Relaxed point defects in La4CuAl3O12 (C2/c)

Each is one defect in a periodic cell, named by the atoms that it adds and removes. Nearby atoms may have rearranged, and its site needn't be the most stable one. Unless it was free, the lattice is the bulk crystal's, which may come from another functional.

One O vacancy (Al12Cu4La16O47), relaxed in r2SCAN:
79
Lattice="-10.7499 0 -0.0055 -5.3255 5.3875 -7.6552 -10.6509 0 -15.3104" pbc="T T T"
Cu -15.972 5.378 -22.866
O -17.224 3.866 -19.374
O -14.479 4.173 -19.386
O -22.576 3.888 -19.213
O -19.897 4.177 -19.201
Cu -16.005 5.378 -19.238
Al -21.381 5.377 -19.114
La -21.398 2.675 -17.216
La -16.018 2.703 -17.222
O -18.66 2.814 -17.229
O -13.346 2.82 -17.227
O -16.014 5.178 -17.209
O -21.394 5.267 -17.228
La -18.66 5.38 -17.215
La -13.361 5.365 -17.246
O -14.528 1.188 -15.396
O -17.215 1.483 -15.386
O -19.871 1.2 -15.319
O -11.838 1.532 -15.281
Al -18.71 2.686 -15.302
Al -13.337 2.686 -15.294
O -20.207 3.887 -15.262
Al -21.401 5.382 -15.341
Cu -16.025 5.379 -15.321
O -14.814 3.838 -15.198
O -17.565 4.167 -15.199
O -12.145 4.187 -15.248
La -18.632 0.005 -13.426
La -13.445 0.006 -13.373
O -16.038 0.098 -13.4
O -18.713 2.596 -13.405
O -13.363 2.596 -13.395
La -16.038 2.709 -13.4
La -10.663 2.795 -13.397
La -18.689 5.378 -13.379
La -13.388 5.378 -13.42
O -17.263 3.838 -11.603
O -14.512 4.167 -11.601
O -12.206 1.2 -11.481
O -9.489 1.532 -11.514
Al -18.74 2.686 -11.506
Al -13.366 2.686 -11.497
O -11.87 3.887 -11.538
O -9.182 4.187 -11.546
Cu -16.051 5.379 -11.478
Al -10.676 5.382 -11.458
O -17.548 1.188 -11.404
O -14.862 1.483 -11.414
La -16.059 2.703 -9.578
La -10.678 2.675 -9.584
O -13.417 2.814 -9.571
O -7.981 2.82 -9.567
O -16.063 5.178 -9.591
O -10.683 5.266 -9.572
La -13.417 5.38 -9.585
La -7.966 5.365 -9.548
O -9.162 1.207 -7.801
O -11.912 1.532 -7.81
O -14.59 1.194 -7.731
O -6.519 1.489 -7.727
Al -10.696 5.376 -7.686
Al -13.387 2.685 -7.645
Al -8.013 2.687 -7.636
O -9.501 3.888 -7.587
O -12.18 4.177 -7.599
O -14.852 3.866 -7.426
O -6.848 4.173 -7.409
O -5.338 0.053 -5.742
O -10.713 0.178 -5.745
O -13.318 2.504 -5.748
O -8.108 2.505 -5.741
La -5.338 2.598 -5.742
La -10.713 2.665 -5.745
Al -13.413 2.687 -3.854
O -6.836 1.194 -3.759
O -4.157 1.489 -3.757
Al -8.038 2.685 -3.844
O -12.264 1.207 -3.689
O -9.514 1.532 -3.68
